Relaxed structures from a DFT study of a free-standing 0.47 nm diameter [110] nanowire of TiAl (P4/mmm); indices of the four-atom cell, 3 atoms per repeat

They can include metastable forms, forms that only their symmetry keeps from distorting, and reference structures, such as a clean host or a free molecule. Many lattices were held, and may come from another functional.

A wire (2 Al and 1 Ti atoms), relaxed in PBEsol:
3
Lattice="2.8119 0 0 0 14.1 0 0 -7.05 12.211" pbc="T F F"
Al 0 2.082 5.535
Al 0 4.968 5.535
Ti 1.406 3.525 7.246

A wire (2 Al and 1 Ti atoms), relaxed in r2SCAN:
3
Lattice="2.8119 0 0 0 14.1 0 0 -7.05 12.211" pbc="T F F"
Al 0 2.062 5.542
Al 0 4.988 5.542
Ti 1.406 3.525 7.233

A wire (2 Al and 1 Ti atoms, net moment 2.4 μB), relaxed in r2SCAN:
3
Lattice="2.8119 0 0 0 14.1 0 0 -7.05 12.211" pbc="T F F"
Al 0 2.118 5.502
Al 0 4.932 5.502
Ti 1.406 3.525 7.312
